Relaxed structures from a DFT study of the reaction InCH3(g) → InCH3* (adsorption of a growth species) on clean GaAs(111)B-2×2

They can include metastable forms and reference structures, such as a clean host or a free molecule. Learned potentials proposed many of the starting structures, and made any amorphous part.

A slab (As48CGa36H21In), relaxed in r2SCAN+rVV10 with the first 45 atoms held:
107
Lattice="13.834 0 0 6.917 11.9806 0 0 0 27.5" pbc="T T F"
H 3.171 0.087 6
H 5.406 1.204 6
H 12.173 2.704 6
H 10.088 4.08 6
H 12.323 5.197 6
H 5.256 6.697 6
H 17.005 8.073 6
H 5.406 9.191 6
H 12.173 10.691 6
As 4.611 0 6.51
As 11.528 3.994 6.51
As 4.611 7.987 6.51
H 11.528 0 7.4
H 1.153 1.997 7.4
H 8.07 1.997 7.4
H 4.611 3.994 7.4
H 8.07 5.99 7.4
H 14.987 5.99 7.4
H 11.528 7.987 7.4
H 8.07 9.984 7.4
H 14.987 9.984 7.4
Ga 4.611 0 8.97
Ga 11.528 0 8.97
Ga 1.153 1.997 8.97
Ga 8.07 1.997 8.97
Ga 4.611 3.994 8.97
Ga 11.528 3.994 8.97
Ga 8.07 5.99 8.97
Ga 14.987 5.99 8.97
Ga 4.611 7.987 8.97
Ga 11.528 7.987 8.97
Ga 8.07 9.984 8.97
Ga 14.987 9.984 8.97
As 0 0 9.785
As 6.917 0 9.785
As 3.458 1.997 9.785
As 10.375 1.997 9.785
As 6.917 3.994 9.785
As 13.834 3.994 9.785
As 3.459 5.99 9.785
As 10.376 5.99 9.785
As 6.917 7.987 9.785
As 13.834 7.987 9.785
As 10.376 9.984 9.785
As 17.293 9.984 9.785
Ga 13.785 0.015 12.198
Ga 3.494 2.042 12.234
Ga 10.426 1.985 12.222
Ga 6.882 3.979 12.188
Ga 3.487 5.979 12.231
Ga 10.44 6.02 12.234
Ga 13.797 7.98 12.206
Ga 10.394 9.972 12.212
Ga 17.326 9.992 12.221
Ga 13.812 3.993 12.292
Ga 6.902 7.971 12.256
Ga 13.794 11.979 12.256
As 2.297 0.018 12.84
As 9.232 4.002 12.84
As 16.136 7.992 12.902
As 9.221 0.007 13.025
As 5.77 2.005 13.126
As 16.138 4.013 13.126
As 5.779 5.957 13.081
As 9.229 7.987 13.073
As 5.781 9.989 13.078
As 12.66 9.971 13.079
As 12.679 1.976 13.177
As 12.709 6.001 13.176
Ga 2.308 0.034 15.198
Ga 9.249 4.012 15.197
Ga 16.155 8.015 15.283
Ga 9.315 0.002 15.5
Ga 5.707 5.821 15.54
Ga 12.56 9.851 15.538
Ga 19.554 10.066 15.535
Ga 5.671 2.165 15.607
Ga 9.414 7.99 15.572
Ga 12.602 1.863 15.693
Ga 2.488 4.062 15.653
Ga 12.648 6.184 15.683
As 4.619 7.947 16.133
As 14.946 9.974 16.122
As 4.523 0.014 16.189
As 1.202 1.945 16.232
As 8.117 2.09 16.161
As 11.456 4.01 16.238
As 8.126 5.923 16.181
As 8.13 10.07 16.161
As 15.078 6.146 16.398
As 18.368 11.864 16.658
As 4.639 4.016 16.766
As 11.517 8.031 16.764
As 1.593 1.22 18.538
As 8.49 2.735 18.492
As 10.636 3.987 18.543
As 8.478 5.223 18.504
As 18.116 7.637 18.511
As 14.843 9.525 18.5
As 8.503 10.714 18.493
As 10.659 11.948 18.51
As 15.655 7.151 18.63
In 17.427 10.228 18.924
H 19.223 11.666 20.375
H 10.714 0.472 20.481
C 18.156 11.499 20.519
H 17.986 11.024 21.485

A slab (As48CGa36H21In), relaxed in r2SCAN+rVV10 with the first 45 atoms held:
107
Lattice="13.834 0 0 6.917 11.9806 0 0 0 27.5" pbc="T T F"
H 3.171 0.087 6
H 5.406 1.204 6
H 12.173 2.704 6
H 10.088 4.08 6
H 12.323 5.197 6
H 5.256 6.697 6
H 17.005 8.073 6
H 5.406 9.191 6
H 12.173 10.691 6
As 4.611 0 6.51
As 11.528 3.994 6.51
As 4.611 7.987 6.51
H 11.528 0 7.4
H 1.153 1.997 7.4
H 8.07 1.997 7.4
H 4.611 3.994 7.4
H 8.07 5.99 7.4
H 14.987 5.99 7.4
H 11.528 7.987 7.4
H 8.07 9.984 7.4
H 14.987 9.984 7.4
Ga 4.611 0 8.97
Ga 11.528 0 8.97
Ga 1.153 1.997 8.97
Ga 8.07 1.997 8.97
Ga 4.611 3.994 8.97
Ga 11.528 3.994 8.97
Ga 8.07 5.99 8.97
Ga 14.987 5.99 8.97
Ga 4.611 7.987 8.97
Ga 11.528 7.987 8.97
Ga 8.07 9.984 8.97
Ga 14.987 9.984 8.97
As 0 0 9.785
As 6.917 0 9.785
As 3.458 1.997 9.785
As 10.375 1.997 9.785
As 6.917 3.994 9.785
As 13.834 3.994 9.785
As 3.459 5.99 9.785
As 10.376 5.99 9.785
As 6.917 7.987 9.785
As 13.834 7.987 9.785
As 10.376 9.984 9.785
As 17.293 9.984 9.785
Ga 13.781 0.003 12.204
Ga 3.5 2.015 12.232
Ga 10.418 1.977 12.231
Ga 6.862 3.991 12.204
Ga 3.498 5.966 12.225
Ga 10.417 5.989 12.215
Ga 13.786 7.989 12.199
Ga 10.415 9.987 12.216
Ga 17.334 10.009 12.227
Ga 6.901 0.011 12.269
Ga 13.819 3.982 12.267
Ga 6.875 7.988 12.257
As 16.134 7.988 12.838
As 2.291 0.005 12.87
As 9.209 3.988 12.86
As 9.226 7.986 12.981
As 9.231 0.002 13.084
As 12.686 1.989 13.147
As 2.314 3.992 13.082
As 5.767 5.982 13.134
As 12.691 5.991 13.11
As 5.769 9.993 13.137
As 12.689 9.984 13.115
As 5.769 2.003 13.151
Ga 2.283 0.004 15.237
Ga 9.202 3.993 15.224
Ga 16.129 7.99 15.195
Ga 9.338 7.988 15.432
Ga 9.41 0.018 15.589
Ga 12.613 1.831 15.642
Ga 5.688 2.161 15.646
Ga 2.487 3.975 15.586
Ga 5.662 5.84 15.622
Ga 12.623 6.073 15.584
Ga 12.619 9.904 15.592
Ga 19.503 10.132 15.627
As 4.512 0.008 16.225
As 8.121 2.07 16.249
As 11.432 3.985 16.209
As 8.106 5.96 16.159
As 15.037 6.056 16.186
As 18.342 7.986 16.202
As 15.035 9.921 16.19
As 8.11 10.009 16.168
As 1.202 1.929 16.254
As 11.493 7.984 16.551
As 4.6 4.001 16.781
As 18.438 11.974 16.781
As 8.518 2.794 18.545
As 10.63 4.075 18.517
As 8.57 5.497 18.506
As 15.391 6.741 18.508
As 17.541 7.985 18.518
As 15.391 9.231 18.511
As 8.58 10.439 18.52
As 10.608 11.904 18.53
As 1.593 1.221 18.553
In 10.055 7.984 18.999
H 12.301 7.03 20.249
H 12.261 8.796 20.433
C 11.663 7.884 20.483
H 11.262 7.768 21.491

A slab (As48CGa36H21In), relaxed in r2SCAN+rVV10 with the first 45 atoms held:
107
Lattice="13.834 0 0 6.917 11.9806 0 0 0 27.5" pbc="T T F"
H 3.171 0.087 6
H 5.406 1.204 6
H 12.173 2.704 6
H 10.088 4.08 6
H 12.323 5.197 6
H 5.256 6.697 6
H 17.005 8.073 6
H 5.406 9.191 6
H 12.173 10.691 6
As 4.611 0 6.51
As 11.528 3.994 6.51
As 4.611 7.987 6.51
H 11.528 0 7.4
H 1.153 1.997 7.4
H 8.07 1.997 7.4
H 4.611 3.994 7.4
H 8.07 5.99 7.4
H 14.987 5.99 7.4
H 11.528 7.987 7.4
H 8.07 9.984 7.4
H 14.987 9.984 7.4
Ga 4.611 0 8.97
Ga 11.528 0 8.97
Ga 1.153 1.997 8.97
Ga 8.07 1.997 8.97
Ga 4.611 3.994 8.97
Ga 11.528 3.994 8.97
Ga 8.07 5.99 8.97
Ga 14.987 5.99 8.97
Ga 4.611 7.987 8.97
Ga 11.528 7.987 8.97
Ga 8.07 9.984 8.97
Ga 14.987 9.984 8.97
As 0 0 9.785
As 6.917 0 9.785
As 3.458 1.997 9.785
As 10.375 1.997 9.785
As 6.917 3.994 9.785
As 13.834 3.994 9.785
As 3.459 5.99 9.785
As 10.376 5.99 9.785
As 6.917 7.987 9.785
As 13.834 7.987 9.785
As 10.376 9.984 9.785
As 17.293 9.984 9.785
Ga 13.784 -0.001 12.205
Ga 3.5 2.022 12.229
Ga 10.42 1.975 12.226
Ga 6.863 3.996 12.201
Ga 3.497 5.971 12.231
Ga 10.416 6.01 12.224
Ga 13.802 7.978 12.192
Ga 10.399 9.975 12.216
Ga 17.338 10.008 12.229
Ga 6.905 0.017 12.258
Ga 13.819 3.984 12.269
Ga 6.884 7.988 12.268
As 9.216 3.994 12.838
As 2.299 0.01 12.863
As 16.142 7.992 12.863
As 12.688 9.978 13.044
As 9.231 0.002 13.085
As 5.772 2.008 13.136
As 12.688 1.986 13.135
As 2.312 3.995 13.096
As 5.769 5.981 13.135
As 12.693 5.994 13.114
As 9.221 7.989 13.061
As 5.773 9.993 13.148
Ga 2.316 0.021 15.228
Ga 9.23 4.004 15.194
Ga 16.155 8.006 15.228
Ga 12.621 9.881 15.482
Ga 9.402 0.011 15.592
Ga 12.603 1.829 15.621
Ga 5.685 2.158 15.625
Ga 2.485 3.976 15.608
Ga 5.658 5.841 15.621
Ga 12.637 6.087 15.591
Ga 9.327 7.998 15.555
Ga 19.493 10.129 15.642
As 1.191 1.921 16.248
As 8.123 2.085 16.194
As 11.448 3.986 16.195
As 8.105 5.918 16.186
As 15.044 6.07 16.205
As 14.998 9.937 16.167
As 8.114 10.071 16.205
As 11.482 11.966 16.176
As 18.36 7.981 16.257
As 11.531 8.008 16.57
As 11.512 0.002 16.781
As 4.606 3.99 16.78
As 1.621 1.22 18.546
As 8.522 2.777 18.513
As 10.673 4.02 18.515
As 8.521 5.265 18.508
As 15.377 6.808 18.517
As 15.169 9.303 18.514
As 8.587 10.728 18.517
As 10.845 11.802 18.522
As 17.539 8.001 18.553
In 12.272 9.269 19.025
H 11.981 6.883 20.353
H 10.425 7.732 20.374
C 11.501 7.85 20.508
H 11.704 8.192 21.523

A slab (As48CGa36H21In), relaxed in r2SCAN+rVV10 with the first 45 atoms held:
107
Lattice="13.834 0 0 6.917 11.9806 0 0 0 27.5" pbc="T T F"
H 3.171 0.087 6
H 5.406 1.204 6
H 12.173 2.704 6
H 10.088 4.08 6
H 12.323 5.197 6
H 5.256 6.697 6
H 17.005 8.073 6
H 5.406 9.191 6
H 12.173 10.691 6
As 4.611 0 6.51
As 11.528 3.994 6.51
As 4.611 7.987 6.51
H 11.528 0 7.4
H 1.153 1.997 7.4
H 8.07 1.997 7.4
H 4.611 3.994 7.4
H 8.07 5.99 7.4
H 14.987 5.99 7.4
H 11.528 7.987 7.4
H 8.07 9.984 7.4
H 14.987 9.984 7.4
Ga 4.611 0 8.97
Ga 11.528 0 8.97
Ga 1.153 1.997 8.97
Ga 8.07 1.997 8.97
Ga 4.611 3.994 8.97
Ga 11.528 3.994 8.97
Ga 8.07 5.99 8.97
Ga 14.987 5.99 8.97
Ga 4.611 7.987 8.97
Ga 11.528 7.987 8.97
Ga 8.07 9.984 8.97
Ga 14.987 9.984 8.97
As 0 0 9.785
As 6.917 0 9.785
As 3.458 1.997 9.785
As 10.375 1.997 9.785
As 6.917 3.994 9.785
As 13.834 3.994 9.785
As 3.459 5.99 9.785
As 10.376 5.99 9.785
As 6.917 7.987 9.785
As 13.834 7.987 9.785
As 10.376 9.984 9.785
As 17.293 9.984 9.785
Ga 3.503 2.02 12.227
Ga 10.416 1.972 12.229
Ga 6.867 3.995 12.205
Ga 3.503 5.968 12.23
Ga 10.399 6.001 12.216
Ga 13.802 7.997 12.192
Ga 10.416 9.965 12.224
Ga 17.331 10.004 12.231
Ga 20.697 11.978 12.201
Ga 6.902 0.009 12.269
Ga 13.822 3.978 12.258
Ga 6.884 7.987 12.268
As 2.299 0.001 12.838
As 9.215 3.984 12.861
As 16.141 7.982 12.864
As 12.688 5.996 13.044
As 5.771 2.007 13.135
As 12.689 1.985 13.135
As 2.313 3.992 13.086
As 5.772 5.981 13.147
As 9.221 7.986 13.061
As 5.768 9.993 13.134
As 12.692 9.98 13.115
As 16.145 11.979 13.096
Ga 9.232 3.975 15.225
Ga 16.155 7.97 15.23
Ga 9.229 11.973 15.195
Ga 12.622 6.094 15.484
Ga 9.402 0.019 15.609
Ga 12.601 1.834 15.623
Ga 5.686 2.165 15.622
Ga 2.484 3.984 15.594
Ga 5.658 5.846 15.641
Ga 9.327 7.979 15.554
Ga 12.637 9.888 15.592
Ga 19.492 10.133 15.62
As 4.53 0.008 16.197
As 1.205 1.91 16.195
As 8.109 2.074 16.247
As 11.481 4.007 16.171
As 8.114 5.906 16.203
As 14.997 6.039 16.17
As 15.043 9.905 16.207
As 8.104 10.058 16.185
As 18.36 7.994 16.257
As 11.53 7.966 16.571
As 11.523 0.003 16.781
As 4.595 3.992 16.781
As 1.605 1.214 18.514
As 8.541 2.778 18.545
As 10.843 4.165 18.516
As 8.589 5.251 18.515
As 15.164 6.674 18.518
As 15.379 9.167 18.518
As 8.519 10.708 18.507
As 10.672 11.95 18.516
As 17.543 7.978 18.554
In 12.263 6.698 19.024
H 10.415 8.319 20.264
C 11.44 8.059 20.534
H 12.04 8.97 20.565
H 11.448 7.591 21.519

A slab (As48CGa36H21In), relaxed in r2SCAN+rVV10 with the first 45 atoms held:
107
Lattice="13.834 0 0 6.917 11.9806 0 0 0 27.5" pbc="T T F"
H 3.171 0.087 6
H 5.406 1.204 6
H 12.173 2.704 6
H 10.088 4.08 6
H 12.323 5.197 6
H 5.256 6.697 6
H 17.005 8.073 6
H 5.406 9.191 6
H 12.173 10.691 6
As 4.611 0 6.51
As 11.528 3.994 6.51
As 4.611 7.987 6.51
H 11.528 0 7.4
H 1.153 1.997 7.4
H 8.07 1.997 7.4
H 4.611 3.994 7.4
H 8.07 5.99 7.4
H 14.987 5.99 7.4
H 11.528 7.987 7.4
H 8.07 9.984 7.4
H 14.987 9.984 7.4
Ga 4.611 0 8.97
Ga 11.528 0 8.97
Ga 1.153 1.997 8.97
Ga 8.07 1.997 8.97
Ga 4.611 3.994 8.97
Ga 11.528 3.994 8.97
Ga 8.07 5.99 8.97
Ga 14.987 5.99 8.97
Ga 4.611 7.987 8.97
Ga 11.528 7.987 8.97
Ga 8.07 9.984 8.97
Ga 14.987 9.984 8.97
As 0 0 9.785
As 6.917 0 9.785
As 3.458 1.997 9.785
As 10.375 1.997 9.785
As 6.917 3.994 9.785
As 13.834 3.994 9.785
As 3.459 5.99 9.785
As 10.376 5.99 9.785
As 6.917 7.987 9.785
As 13.834 7.987 9.785
As 10.376 9.984 9.785
As 17.293 9.984 9.785
Ga 13.782 -0.001 12.201
Ga 3.495 2.02 12.223
Ga 10.419 1.978 12.223
Ga 6.868 3.997 12.199
Ga 3.502 5.968 12.226
Ga 10.419 6.014 12.225
Ga 13.785 7.984 12.198
Ga 10.415 9.964 12.223
Ga 17.336 10.003 12.223
Ga 6.894 0.001 12.267
Ga 13.813 3.994 12.273
Ga 6.897 7.987 12.272
As 2.295 0.002 12.839
As 9.218 3.997 12.838
As 16.137 7.985 12.838
As 9.232 0 13.063
As 5.768 2.008 13.118
As 12.689 1.988 13.136
As 2.312 3.995 13.083
As 5.771 5.982 13.135
As 12.689 5.999 13.134
As 9.23 7.987 13.083
As 5.772 9.992 13.135
As 12.686 9.973 13.119
Ga 2.301 0.002 15.197
Ga 9.223 3.995 15.195
Ga 16.143 7.985 15.196
Ga 9.4 -0.001 15.561
Ga 12.586 1.841 15.623
Ga 5.676 2.149 15.598
Ga 2.485 3.989 15.589
Ga 5.675 5.831 15.621
Ga 12.595 6.15 15.621
Ga 9.403 7.992 15.587
Ga 12.592 9.834 15.598
Ga 19.504 10.139 15.623
As 4.536 0.001 16.16
As 1.192 1.923 16.197
As 8.108 2.057 16.15
As 11.442 3.996 16.2
As 8.113 5.918 16.193
As 15.033 6.064 16.194
As 18.359 7.986 16.202
As 15.024 9.922 16.15
As 8.113 10.058 16.195
As 11.505 -0.001 16.767
As 4.607 3.982 16.765
As 11.524 7.997 16.764
As 3.795 0.002 18.472
As 1.61 1.24 18.514
As 8.481 2.704 18.462
As 10.644 3.978 18.514
As 8.498 5.217 18.508
As 15.416 6.765 18.51
As 17.559 8.008 18.516
As 15.394 9.279 18.462
As 8.531 10.74 18.511
In 6.933 0.002 19.38
C 6.993 0.021 21.587
H 7.912 0.498 21.937
H 6.142 0.575 21.989
H 13.878 10.984 21.98
